Relaxed structures: Fm-3m Au(111) on Cm B4C(010)

16 cells of Au(111) on 3 of B4C(010), with [21-3] along [101]; the film is strained by +1.6% and −2.5% in the plane and +0.7% along its normal. The learned potential PET-MAD placed the film on the substrate, for up to three pairs of terminations. DFT then relaxed up to 6 Å on each side of the interface, with the rest of the substrate held and the rest of the film rigid, and the same atoms of each slab alone.

The interface (Au80B216C54), relaxed in r2SCAN+rVV10:
350
Lattice="0.8306 7.6664 0 -15.1239 0 0 0 0 43.2" pbc="T T F"
B -12.12 4.873 7.584
B -7.078 4.873 7.584
B -2.037 4.873 7.584
B -10.714 5.702 7.577
B -5.673 5.702 7.577
B -0.632 5.702 7.577
B -10.716 4.168 8.111
B -5.674 4.168 8.111
B -0.633 4.168 8.111
B -12.113 6.408 8.12
B -7.071 6.408 8.12
B -2.03 6.408 8.12
B -11.825 1.477 8.638
B -6.783 1.477 8.638
B -1.742 1.477 8.638
B -12.228 3.764 8.887
B -7.187 3.764 8.887
B -2.145 3.764 8.887
C -13.065 5.303 8.917
B -9.62 5.272 8.897
C -8.024 5.303 8.917
B -4.579 5.272 8.897
C -2.983 5.303 8.917
B 0.462 5.272 8.897
B -10.565 6.823 8.872
B -5.524 6.823 8.872
B -0.483 6.823 8.872
C -10.816 0.559 8.999
C -5.774 0.559 8.999
C -0.733 0.559 8.999
C -12.85 2.388 8.991
C -7.809 2.388 8.991
C -2.768 2.388 8.991
B -10.659 4.009 9.833
B -5.618 4.009 9.833
B -0.577 4.009 9.833
B -12.153 6.585 9.83
B -7.111 6.585 9.83
B -2.07 6.585 9.83
B -10.041 1.019 10.247
B -5 1.019 10.247
B 0.041 1.019 10.247
B -13.591 1.908 10.255
B -8.55 1.908 10.255
B -3.508 1.908 10.255
B -12.164 4.847 10.336
B -7.123 4.847 10.336
B -2.081 4.847 10.336
B -10.648 5.761 10.32
B -5.606 5.761 10.32
B -0.565 5.761 10.32
B -13.601 0.198 10.797
B -8.56 0.198 10.797
B -3.519 0.198 10.797
B -10.046 2.723 10.805
B -5.004 2.723 10.805
B 0.037 2.723 10.805
B -10.086 0.007 11.694
B -5.045 0.007 11.694
B -0.004 0.007 11.694
B -12.582 1.413 11.696
B -7.541 1.413 11.696
B -2.5 1.413 11.696
C -10.943 1.499 11.702
C -5.901 1.499 11.702
C -0.86 1.499 11.702
B -13.553 2.926 11.69
B -8.512 2.926 11.69
B -3.47 2.926 11.69
C -12.869 4.381 11.697
C -7.828 4.381 11.697
C -2.786 4.381 11.697
B -13.949 5.317 11.74
B -8.908 5.317 11.74
B -3.867 5.317 11.74
C -9.982 6.261 11.69
C -4.94 6.261 11.69
C 0.101 6.261 11.69
B -13.594 0.189 12.602
B -8.553 0.189 12.602
B -3.511 0.189 12.602
B -10.053 2.734 12.594
B -5.011 2.734 12.594
B 0.03 2.734 12.594
B -10.044 1.016 13.13
B -5.003 1.016 13.13
B 0.039 1.016 13.13
B -13.588 1.923 13.116
B -8.547 1.923 13.116
B -3.506 1.923 13.116
B -12.149 4.849 13.053
B -7.108 4.849 13.053
B -2.067 4.849 13.053
B -10.652 5.756 13.067
B -5.611 5.756 13.067
B -0.57 5.756 13.067
B -10.658 4.022 13.581
B -5.617 4.022 13.581
B -0.575 4.022 13.581
B -12.158 6.567 13.589
B -7.117 6.567 13.589
B -2.075 6.567 13.589
C -10.776 0.557 14.489
C -5.735 0.557 14.489
C -0.693 0.557 14.489
B -11.865 1.486 14.489
B -6.824 1.486 14.489
B -1.782 1.486 14.489
C -12.928 2.435 14.489
C -7.887 2.435 14.489
C -2.846 2.435 14.489
B -12.188 3.832 14.489
B -7.147 3.832 14.489
B -2.106 3.832 14.489
C -13.044 5.339 14.489
B -9.655 5.252 14.489
C -8.003 5.339 14.489
B -4.614 5.252 14.489
C -2.962 5.339 14.489
B 0.427 5.252 14.489
B -10.62 6.772 14.489
B -5.578 6.772 14.489
B -0.537 6.772 14.489
B -10.658 4.022 15.398
B -5.617 4.022 15.398
B -0.575 4.022 15.398
B -12.158 6.567 15.39
B -7.117 6.567 15.39
B -2.075 6.567 15.39
B -10.044 1.016 15.849
B -5.003 1.016 15.849
B 0.039 1.016 15.849
B -13.588 1.923 15.863
B -8.547 1.923 15.863
B -3.506 1.923 15.863
B -12.149 4.849 15.926
B -7.108 4.849 15.926
B -2.067 4.849 15.926
B -10.652 5.756 15.912
B -5.611 5.756 15.912
B -0.57 5.756 15.912
B -13.594 0.189 16.377
B -8.553 0.189 16.377
B -3.511 0.189 16.377
B -10.053 2.734 16.385
B -5.011 2.734 16.385
B 0.03 2.734 16.385
B -12.591 1.418 17.285
B -7.55 1.418 17.285
B -2.509 1.418 17.285
C -10.939 1.506 17.285
C -5.897 1.506 17.285
C -0.856 1.506 17.285
B -13.556 2.938 17.285
B -8.514 2.938 17.285
B -3.473 2.938 17.285
C -12.881 4.39 17.285
C -7.84 4.39 17.285
C -2.799 4.39 17.285
B -13.97 5.319 17.285
B -8.929 5.319 17.285
B -3.888 5.319 17.285
C -9.992 6.268 17.285
C -4.951 6.268 17.285
C 0.09 6.268 17.285
B -9.252 7.665 17.285
B -4.211 7.665 17.285
B 0.83 7.665 17.285
B -13.594 0.189 18.194
B -8.553 0.189 18.194
B -3.511 0.189 18.194
B -10.053 2.734 18.185
B -5.011 2.734 18.185
B 0.03 2.734 18.185
B -12.149 4.849 18.645
B -7.108 4.849 18.645
B -2.067 4.849 18.645
B -10.044 1.016 18.722
B -5.003 1.016 18.722
B 0.039 1.016 18.722
B -13.588 1.923 18.708
B -8.547 1.923 18.708
B -3.506 1.923 18.708
B -10.652 5.756 18.658
B -5.611 5.756 18.658
B -0.57 5.756 18.658
B -10.658 4.022 19.172
B -5.617 4.022 19.172
B -0.575 4.022 19.172
B -12.158 6.567 19.181
B -7.117 6.567 19.181
B -2.075 6.567 19.181
C -5.745 0.543 20.061
C -10.784 0.558 20.065
C -0.695 0.556 20.082
B -11.875 1.49 20.07
B -6.829 1.479 20.064
B -1.784 1.487 20.073
C -12.936 2.444 20.085
C -7.884 2.434 20.077
C -2.846 2.442 20.067
B -12.191 3.844 20.089
B -7.151 3.836 20.079
B -2.107 3.837 20.076
B -4.609 5.247 20.078
C -13.044 5.347 20.1
B -9.649 5.253 20.088
C -8.001 5.34 20.087
C -2.965 5.339 20.069
B 0.428 5.252 20.109
B -10.621 6.769 20.083
B -5.58 6.759 20.084
B -0.539 6.766 20.09
B -10.662 4.032 20.971
B -5.63 4.014 20.968
B -0.599 4.029 20.998
B -12.139 6.572 20.993
B -7.098 6.556 20.999
B -2.07 6.562 20.968
B -10.06 1.024 21.414
B -5.019 1.004 21.404
B 0.032 1.013 21.444
B -8.543 1.911 21.446
B -3.519 1.914 21.416
B -13.609 1.952 21.456
B -12.162 4.867 21.549
B -7.117 4.85 21.529
B -2.101 4.859 21.52
B -10.62 5.737 21.526
B -5.566 5.719 21.524
B -0.569 5.748 21.549
B -3.522 0.189 21.896
B -5.029 2.72 21.927
B -10.041 2.752 21.92
B -13.59 0.194 21.971
B -8.574 0.173 21.964
B 0.008 2.755 21.98
B -2.502 1.435 22.826
C -10.983 1.53 22.803
C -5.923 1.451 22.849
C -0.865 1.493 22.849
B -3.495 2.951 22.843
C -2.951 4.403 22.756
C -4.777 6.146 22.821
C -9.862 6.2 22.815
B -4.21 7.597 22.836
B -7.567 1.411 22.879
B -12.606 1.47 22.85
B -13.571 3.009 22.887
B -8.489 2.97 22.865
C -12.881 4.439 22.898
C -7.822 4.391 22.867
C 0.092 6.23 22.914
B 0.825 7.623 22.885
B -9.325 7.657 22.86
B -13.952 5.33 23.472
B -8.808 5.372 23.48
B -3.739 5.345 23.613
B -3.476 0.223 23.661
B -5.06 2.646 23.719
B -10.091 2.754 23.677
B -13.589 0.288 23.76
B -8.649 0.279 23.758
B 0.008 2.671 23.766
B -4.994 0.959 24.239
B -10.146 1.092 24.198
B -3.516 1.887 24.226
Au -6.051 4.578 24.226
B 0.03 1.019 24.279
B -8.635 1.95 24.269
B -13.589 1.954 24.28
Au -11.092 4.508 24.366
Au -1.637 6.158 24.433
Au -7.846 6.384 25.276
Au -1.005 3.566 25.431
Au -12.042 6.865 25.462
Au -14.144 5.283 25.652
Au -3.785 5.067 25.868
Au -12.736 2.846 26.022
Au -8.885 3.886 25.983
Au -5.443 0.046 26.086
Au -0.815 0.299 26.062
Au -10.836 0.734 26.124
Au -7.982 1.242 26.237
Au -5.761 2.901 26.239
Au -3.03 2.053 26.252
Au -8.207 5.636 28.1
Au -0.538 5.607 28.11
Au -10.9 6.495 28.128
Au 0.086 2.698 28.226
Au -10.349 3.704 28.337
Au -12.993 4.618 28.265
Au -5.38 4.698 28.317
Au -3.239 6.528 28.298
Au -13.557 7.452 28.339
Au -7.547 2.854 28.447
Au -2.584 3.744 28.381
Au -6.087 7.43 28.416
Au -9.598 0.777 28.528
Au -1.998 0.764 28.495
Au -12.332 1.671 28.451
Au -4.755 1.702 28.497
Au -11.262 0.481 30.747
Au -3.7 0.481 30.747
Au -13.994 1.439 30.747
Au -6.432 1.439 30.747
Au -9.164 2.397 30.747
Au -1.602 2.397 30.747
Au -11.896 3.356 30.747
Au -4.334 3.356 30.747
Au -14.628 4.314 30.747
Au -7.066 4.314 30.747
Au -9.798 5.272 30.747
Au -2.236 5.272 30.747
Au -12.529 6.231 30.747
Au -4.968 6.231 30.747
Au -7.699 7.189 30.747
Au -0.138 7.189 30.747
Au -12.878 0.163 33.136
Au -5.316 0.163 33.136
Au -8.048 1.121 33.136
Au -0.486 1.121 33.136
Au -10.78 2.08 33.136
Au -3.218 2.08 33.136
Au -13.512 3.038 33.136
Au -5.95 3.038 33.136
Au -8.682 3.996 33.136
Au -1.12 3.996 33.136
Au -11.414 4.955 33.136
Au -3.852 4.955 33.136
Au -14.145 5.913 33.136
Au -6.584 5.913 33.136
Au -9.315 6.871 33.136
Au -1.753 6.871 33.136
Au -9.665 0.808 35.584
Au -2.103 0.808 35.584
Au -12.397 1.766 35.584
Au -4.835 1.766 35.584
Au -7.567 2.725 35.584
Au -0.005 2.725 35.584
Au -10.299 3.683 35.584
Au -2.737 3.683 35.584
Au -13.031 4.641 35.584
Au -5.469 4.641 35.584
Au -8.201 5.6 35.584
Au -0.639 5.6 35.584
Au -10.933 6.558 35.584
Au -3.371 6.558 35.584
Au -13.665 7.516 35.584
Au -6.103 7.516 35.584

The strained slab of Fm-3m Au(111) alone (Au80), relaxed in r2SCAN+rVV10:
80
Lattice="0.8306 7.6664 0 -15.1239 0 0 0 0 23.04" pbc="T T F"
Au -12.758 0.025 6.765
Au -5.197 0.025 6.765
Au -7.928 0.983 6.765
Au -0.366 0.983 6.765
Au -10.66 1.941 6.765
Au -3.098 1.941 6.765
Au -13.392 2.9 6.765
Au -5.83 2.899 6.765
Au -8.562 3.858 6.766
Au -1 3.858 6.765
Au -11.294 4.816 6.765
Au -3.732 4.816 6.765
Au -14.026 5.775 6.765
Au -6.464 5.774 6.765
Au -9.196 6.733 6.765
Au -1.634 6.733 6.765
Au -9.579 0.692 9.168
Au -2.017 0.692 9.168
Au -12.311 1.651 9.168
Au -4.748 1.65 9.168
Au -7.48 2.608 9.168
Au 0.081 2.609 9.168
Au -10.212 3.567 9.168
Au -2.651 3.567 9.168
Au -12.944 4.526 9.168
Au -5.383 4.525 9.168
Au -8.114 5.484 9.168
Au -0.552 5.484 9.168
Au -10.846 6.442 9.168
Au -3.284 6.442 9.168
Au -13.578 7.401 9.168
Au -6.016 7.4 9.168
Au -11.241 0.391 11.525
Au -3.679 0.391 11.525
Au -13.973 1.349 11.525
Au -6.411 1.349 11.525
Au -9.143 2.308 11.525
Au -1.581 2.308 11.525
Au -11.875 3.266 11.525
Au -4.313 3.266 11.525
Au -14.607 4.224 11.525
Au -7.045 4.224 11.525
Au -9.777 5.183 11.525
Au -2.215 5.183 11.525
Au -12.509 6.141 11.525
Au -4.947 6.141 11.525
Au -7.679 7.099 11.525
Au -0.117 7.099 11.525
Au -12.857 0.073 13.913
Au -5.295 0.073 13.913
Au -8.027 1.032 13.913
Au -0.465 1.032 13.913
Au -10.759 1.99 13.913
Au -3.197 1.99 13.913
Au -13.491 2.948 13.913
Au -5.929 2.948 13.913
Au -8.661 3.906 13.913
Au -1.099 3.906 13.913
Au -11.393 4.865 13.913
Au -3.831 4.865 13.913
Au -14.125 5.823 13.913
Au -6.563 5.823 13.913
Au -9.295 6.781 13.913
Au -1.733 6.781 13.913
Au -9.644 0.718 16.361
Au -2.083 0.718 16.361
Au -12.376 1.677 16.361
Au -4.814 1.677 16.361
Au -7.546 2.635 16.361
Au 0.016 2.635 16.361
Au -10.278 3.593 16.361
Au -2.716 3.593 16.361
Au -13.01 4.551 16.361
Au -5.448 4.551 16.361
Au -8.18 5.51 16.361
Au -0.618 5.51 16.361
Au -10.912 6.468 16.361
Au -3.35 6.468 16.361
Au -13.644 7.426 16.361
Au -6.082 7.426 16.361

The interface (Au80B216C54), relaxed in r2SCAN+rVV10:
350
Lattice="0.8306 7.6664 0 -15.1239 0 0 0 0 43.2" pbc="T T F"
B -13.189 0.155 7.507
B -8.148 0.155 7.507
B -3.107 0.155 7.507
B -13.478 1.666 7.756
B -8.437 1.666 7.756
B -3.396 1.666 7.756
B -14.651 0.518 8.136
B -9.61 0.518 8.136
B -4.569 0.518 8.136
B -12.177 6.344 8.249
B -7.136 6.344 8.249
B -2.095 6.344 8.249
B -12.078 1.214 8.6
B -7.037 1.214 8.6
B -1.996 1.214 8.6
C -12.891 2.494 8.901
C -7.85 2.494 8.901
C -2.809 2.494 8.901
C -10.808 0.466 8.992
C -5.767 0.466 8.992
C -0.726 0.466 8.992
B -10.648 6.657 9.045
B -5.606 6.657 9.045
B -0.565 6.657 9.045
B -12.223 3.897 9.056
B -7.181 3.897 9.056
B -2.14 3.897 9.056
C -13.074 5.29 9.053
C -8.033 5.29 9.053
C -2.992 5.29 9.053
B -9.688 5.214 9.165
B -4.647 5.214 9.165
B 0.395 5.214 9.165
B -10.693 4.025 9.93
B -5.651 4.025 9.93
B -0.61 4.025 9.93
B -12.159 6.535 10.001
B -7.118 6.535 10.001
B -2.076 6.535 10.001
B -13.561 1.953 10.34
B -8.519 1.953 10.34
B -3.478 1.953 10.34
B -10.07 1.012 10.35
B -5.028 1.012 10.35
B 0.013 1.012 10.35
B -12.161 4.85 10.509
B -7.12 4.85 10.509
B -2.079 4.85 10.509
B -10.693 5.741 10.517
B -5.651 5.741 10.517
B -0.61 5.741 10.517
B -13.591 0.205 10.887
B -8.549 0.205 10.887
B -3.508 0.205 10.887
B -10.067 2.73 10.871
B -5.026 2.73 10.871
B 0.015 2.73 10.871
B -10.089 0.014 11.797
B -5.047 0.014 11.797
B -0.006 0.014 11.797
B -12.58 1.423 11.777
B -7.539 1.423 11.777
B -2.498 1.423 11.777
C -10.943 1.492 11.777
C -5.902 1.492 11.777
C -0.86 1.492 11.777
B -13.555 2.927 11.793
B -8.513 2.927 11.793
B -3.472 2.927 11.793
C -12.891 4.367 11.835
C -7.85 4.367 11.835
C -2.809 4.367 11.835
B -13.966 5.31 11.837
B -8.925 5.31 11.837
B -3.884 5.31 11.837
C -9.975 6.282 11.826
C -4.933 6.282 11.826
C 0.108 6.282 11.826
B -13.594 0.189 12.704
B -8.553 0.189 12.704
B -3.511 0.189 12.704
B -10.053 2.734 12.695
B -5.011 2.734 12.695
B 0.03 2.734 12.695
B -10.044 1.016 13.232
B -5.003 1.016 13.232
B 0.039 1.016 13.232
B -13.588 1.923 13.218
B -8.547 1.923 13.218
B -3.506 1.923 13.218
B -12.149 4.849 13.155
B -7.108 4.849 13.155
B -2.067 4.849 13.155
B -10.652 5.756 13.168
B -5.611 5.756 13.168
B -0.57 5.756 13.168
B -10.658 4.022 13.682
B -5.617 4.022 13.682
B -0.575 4.022 13.682
B -12.158 6.567 13.691
B -7.117 6.567 13.691
B -2.075 6.567 13.691
C -10.776 0.557 14.591
C -5.735 0.557 14.591
C -0.693 0.557 14.591
B -11.865 1.486 14.591
B -6.824 1.486 14.591
B -1.782 1.486 14.591
C -12.928 2.435 14.591
C -7.887 2.435 14.591
C -2.846 2.435 14.591
B -12.188 3.832 14.591
B -7.147 3.832 14.591
B -2.106 3.832 14.591
C -13.044 5.339 14.591
B -9.655 5.252 14.591
C -8.003 5.339 14.591
B -4.614 5.252 14.591
C -2.962 5.339 14.591
B 0.427 5.252 14.591
B -10.62 6.772 14.591
B -5.578 6.772 14.591
B -0.537 6.772 14.591
B -10.658 4.022 15.499
B -5.617 4.022 15.499
B -0.575 4.022 15.499
B -12.158 6.567 15.491
B -7.117 6.567 15.491
B -2.075 6.567 15.491
B -10.044 1.016 15.95
B -5.003 1.016 15.95
B 0.039 1.016 15.95
B -13.588 1.923 15.964
B -8.547 1.923 15.964
B -3.506 1.923 15.964
B -12.149 4.849 16.027
B -7.108 4.849 16.027
B -2.067 4.849 16.027
B -10.652 5.756 16.013
B -5.611 5.756 16.013
B -0.57 5.756 16.013
B -13.594 0.189 16.478
B -8.553 0.189 16.478
B -3.511 0.189 16.478
B -10.053 2.734 16.486
B -5.011 2.734 16.486
B 0.03 2.734 16.486
B -12.591 1.418 17.387
B -7.55 1.418 17.387
B -2.509 1.418 17.387
C -10.939 1.506 17.387
C -5.897 1.506 17.387
C -0.856 1.506 17.387
B -13.556 2.938 17.387
B -8.514 2.938 17.387
B -3.473 2.938 17.387
C -12.881 4.39 17.387
C -7.84 4.39 17.387
C -2.799 4.39 17.387
B -13.97 5.319 17.387
B -8.929 5.319 17.387
B -3.888 5.319 17.387
C -9.992 6.268 17.387
C -4.951 6.268 17.387
C 0.09 6.268 17.387
B -9.252 7.665 17.387
B -4.211 7.665 17.387
B 0.83 7.665 17.387
B -13.594 0.189 18.295
B -8.553 0.189 18.295
B -3.511 0.189 18.295
B -10.053 2.734 18.287
B -5.011 2.734 18.287
B 0.03 2.734 18.287
B -12.149 4.849 18.746
B -7.108 4.849 18.746
B -2.067 4.849 18.746
B -10.044 1.016 18.823
B -5.003 1.016 18.823
B 0.039 1.016 18.823
B -13.588 1.923 18.809
B -8.547 1.923 18.809
B -3.506 1.923 18.809
B -10.652 5.756 18.76
B -5.611 5.756 18.76
B -0.57 5.756 18.76
B -10.658 4.022 19.274
B -5.617 4.022 19.274
B -0.575 4.022 19.274
B -12.158 6.567 19.282
B -7.117 6.567 19.282
B -2.075 6.567 19.282
C -10.792 0.543 20.142
C -5.752 0.541 20.138
C -0.709 0.529 20.139
B -1.784 1.472 20.147
C -2.82 2.449 20.147
B -11.877 1.476 20.154
B -6.835 1.478 20.152
C -12.914 2.452 20.154
C -7.871 2.455 20.156
B -12.186 3.846 20.189
B -7.144 3.85 20.189
B -2.109 3.851 20.198
C -13.044 5.335 20.199
B -9.651 5.26 20.202
C -8.001 5.342 20.194
B -4.612 5.262 20.197
C -2.966 5.336 20.203
B 0.426 5.251 20.206
B -10.622 6.763 20.195
B -5.583 6.765 20.183
B -0.542 6.754 20.198
B -10.653 4.04 21.1
B -5.608 4.047 21.093
B -0.589 4.033 21.113
B -2.088 6.548 21.109
B -12.165 6.554 21.101
B -7.122 6.568 21.097
B -4.996 1.009 21.45
B -10.04 1.017 21.459
B 0.041 0.988 21.456
B -13.609 1.9 21.472
B -8.563 1.92 21.482
B -3.512 1.902 21.465
B -7.107 4.858 21.642
B -5.588 5.782 21.639
B -12.152 4.84 21.653
B -2.107 4.849 21.683
B -10.64 5.774 21.657
B -0.564 5.761 21.664
B -13.627 0.193 22.005
B -8.594 0.209 22.015
B -3.544 0.196 21.996
B -10.05 2.716 21.998
B -4.993 2.706 21.96
B 0.023 2.69 21.988
B -12.56 1.421 22.783
B -7.521 1.438 22.797
B -2.486 1.407 22.792
C -10.966 1.502 22.824
C -5.929 1.517 22.814
C -0.892 1.471 22.814
B -5.097 0.082 22.936
B -13.585 2.867 22.922
B -8.537 2.908 22.936
B -3.489 2.872 22.902
B -10.127 0.101 22.965
B -0.035 0.083 22.978
C -12.901 4.328 23.011
C -7.846 4.38 23.018
C -4.94 6.342 23.036
C -2.866 4.354 23.065
C -9.993 6.317 23.114
C 0.117 6.294 23.099
B -13.976 5.284 23.174
B -8.913 5.352 23.173
B -4.103 5.156 23.453
B -0.013 2.486 23.729
B -10.094 2.563 23.743
B -5.058 2.582 23.698
B -1.927 4.521 24.282
B -12.078 4.58 24.339
B -6.995 4.689 24.32
B -5.555 5.671 24.333
B -0.441 5.477 24.396
B -10.666 5.576 24.396
Au -3.662 1.003 24.618
Au -13.636 1.095 24.633
B -5.421 3.962 24.579
Au -8.566 1.274 24.696
B -10.599 3.82 24.721
B -0.473 3.757 24.694
Au -1.93 6.301 25.726
Au -7.275 6.532 25.759
Au -12.092 6.441 25.868
Au -1.606 2.614 26.149
Au -12.063 3.061 26.111
Au -6.17 1.046 26.239
Au -7.152 3.605 26.187
Au -14.398 4.752 26.206
Au -9.556 5.016 26.245
Au -0.394 0.008 26.263
Au -10.686 0.496 26.269
Au -4.248 3.3 26.336
Au -4.553 6.123 26.271
Au -12.689 0.236 28.352
Au -7.932 1.065 28.445
Au -1.514 6.924 28.441
Au -3.005 2.038 28.528
Au -10.632 2.128 28.507
Au -13.355 3.093 28.513
Au -0.895 4.107 28.489
Au -11.253 4.981 28.512
Au -6.375 5.866 28.535
Au -9.065 6.778 28.526
Au -5.053 0.099 28.579
Au -0.283 1.274 28.593
Au -5.793 2.957 28.614
Au -8.499 3.913 28.575
Au -3.581 4.92 28.595
Au -13.881 6.014 28.574
Au -9.5 0.807 30.911
Au -1.938 0.807 30.911
Au -12.232 1.765 30.911
Au -4.67 1.765 30.911
Au -7.402 2.723 30.911
Au 0.16 2.723 30.911
Au -10.134 3.682 30.911
Au -2.572 3.682 30.911
Au -12.866 4.64 30.911
Au -5.304 4.64 30.911
Au -8.036 5.598 30.911
Au -0.474 5.598 30.911
Au -10.767 6.556 30.911
Au -3.206 6.556 30.911
Au -13.499 7.515 30.911
Au -5.937 7.515 30.911
Au -11.116 0.489 33.299
Au -3.554 0.489 33.299
Au -13.848 1.447 33.299
Au -6.286 1.447 33.299
Au -9.018 2.405 33.299
Au -1.456 2.405 33.299
Au -11.75 3.364 33.299
Au -4.188 3.364 33.299
Au -14.482 4.322 33.299
Au -6.92 4.322 33.299
Au -9.652 5.28 33.299
Au -2.09 5.28 33.299
Au -12.383 6.239 33.299
Au -4.821 6.239 33.299
Au -7.553 7.197 33.299
Au 0.009 7.197 33.299
Au -12.733 0.176 35.747
Au -5.171 0.176 35.747
Au -7.903 1.134 35.747
Au -0.341 1.134 35.747
Au -10.635 2.092 35.747
Au -3.073 2.092 35.747
Au -13.367 3.05 35.747
Au -5.805 3.05 35.747
Au -8.537 4.009 35.747
Au -0.975 4.009 35.747
Au -11.269 4.967 35.747
Au -3.707 4.967 35.747
Au -14.001 5.925 35.747
Au -6.439 5.925 35.747
Au -9.171 6.884 35.747
Au -1.609 6.884 35.747
